Relaxed structures: In0.0625Al0.5Ga0.4375As/In0.125Ga0.875As on InP(001)

Each layer is strained to the substrate's lattice, and an alloy is one quasirandom cell.

Bulk In0.0625Al0.5Ga0.4375As, strained in its (001) plane (8 Al, 16 As, 7 Ga and 1 In atoms), relaxed in r2SCAN+rVV10:
32
Lattice="8.3226 0 0 0 8.3226 0 0 0 10.9801" pbc="T T T"
In 0 0.002 0.689
Al 4.164 -0.001 0.691
Ga 4.162 4.162 0.684
Ga 8.321 4.163 0.681
As 2.178 0 2.144
As 6.148 0.001 2.141
As 2.08 4.161 2.065
As 6.242 4.161 2.064
Al 2.096 2.096 3.454
Al 6.227 2.095 3.459
Al 2.096 6.227 3.451
Ga 6.227 6.225 3.456
As 0.001 2.079 4.799
As 4.16 2.092 4.829
As 0.001 6.244 4.803
As 4.159 6.232 4.832
Al -0.001 0 6.179
Al 4.161 -0.001 6.183
Ga -0.001 4.163 6.171
Al 4.161 4.163 6.171
As 2.079 0 7.547
As 6.243 0 7.543
As 2.093 4.16 7.522
As 6.23 4.161 7.518
Al 2.094 2.097 8.898
Ga 6.229 2.099 8.898
Ga 2.094 6.222 8.897
Ga 6.229 6.223 8.896
As 0 2.175 10.213
As 0 6.152 10.218
As 4.162 2.081 10.292
As 4.162 6.241 10.294

A superlattice of the two layers (12 Al, 48 As, 30 Ga and 6 In atoms), relaxed in r2SCAN:
96
Lattice="8.3226 0 0 0 8.3226 0 0 0 33.083" pbc="T T T"
Ga 0.021 4.181 0.714
In 0.018 8.297 0.707
Al 4.14 8.301 0.731
Ga 4.144 4.177 0.758
As 2.072 4.181 2.132
As 6.252 4.159 2.086
As 6.152 8.32 2.147
As 2.172 8.302 2.194
Al 2.092 2.092 3.478
Al 6.23 2.089 3.471
Al 2.093 6.229 3.51
Ga 6.23 6.226 3.474
As 4.163 2.09 4.84
As 8.32 2.076 4.815
As 8.314 6.245 4.832
As 4.169 6.232 4.859
Al 4.164 0.001 6.194
Al 8.319 0.001 6.19
Al 4.164 4.159 6.185
Ga 8.318 4.16 6.185
As 2.077 0 7.546
As 6.244 0.001 7.546
As 2.092 4.159 7.528
As 6.23 4.159 7.53
Al 2.091 2.093 8.894
Ga 6.232 2.093 8.897
Ga 2.091 6.227 8.896
Ga 6.231 6.227 8.897
As 0 2.169 10.211
As 8.322 6.158 10.223
As 4.162 2.069 10.272
As 4.162 6.251 10.282
Ga 4.163 4.158 11.615
Al 4.165 0.003 11.667
In 8.319 0.006 11.681
Ga 8.318 4.16 11.651
As 2.102 4.152 12.995
As 6.217 4.155 13.007
As 2.185 0.013 13.123
As 6.139 0.004 13.135
Al 2.116 2.12 14.419
Al 6.204 2.116 14.43
Al 2.111 6.207 14.37
Ga 6.2 6.201 14.412
As 0.002 2.187 15.706
As 0.018 6.146 15.667
As 4.157 2.104 15.834
As 4.131 6.22 15.793
Ga 0.019 4.188 17.15
In 0.021 8.311 17.143
Ga 4.144 4.183 17.195
Ga 4.139 8.302 17.167
As 6.253 4.259 18.493
As 2.167 0.002 18.645
As 2.073 4.167 18.58
As 6.152 8.227 18.555
Ga 2.097 2.096 19.98
In 6.232 2.098 19.963
Ga 2.094 6.232 19.976
Ga 6.228 6.229 19.964
As 8.321 6.245 21.33
As 0.091 2.079 21.404
As 4.074 2.091 21.428
As 4.163 6.229 21.353
Ga 0.018 4.176 22.724
Ga 4.146 4.176 22.732
Ga 0.017 8.309 22.729
Ga 4.145 8.308 22.736
As 6.246 0.002 24.082
As 2.092 4.175 24.088
As 6.231 4.161 24.062
As 2.078 8.311 24.108
Ga 2.092 2.095 25.445
Ga 6.23 2.094 25.44
Ga 2.091 6.231 25.44
Ga 6.229 6.23 25.434
As 0.01 6.159 26.749
As 4.162 2.07 26.834
As -0.001 2.167 26.774
As 4.147 6.252 26.808
Ga 0.018 4.179 28.191
Ga 4.149 4.178 28.161
In 0.019 8.309 28.226
Ga 4.145 8.305 28.213
As 6.225 4.249 29.495
As 2.106 4.162 29.573
As 6.142 8.225 29.629
As 2.182 0.003 29.707
Ga 2.13 2.125 31.011
In 6.206 2.119 31.006
Ga 2.122 6.201 31.001
Ga 6.2 6.193 30.997
As 0.001 6.14 32.299
As 0.1 2.181 32.385
As 4.16 6.215 32.431
As 4.072 2.096 32.519
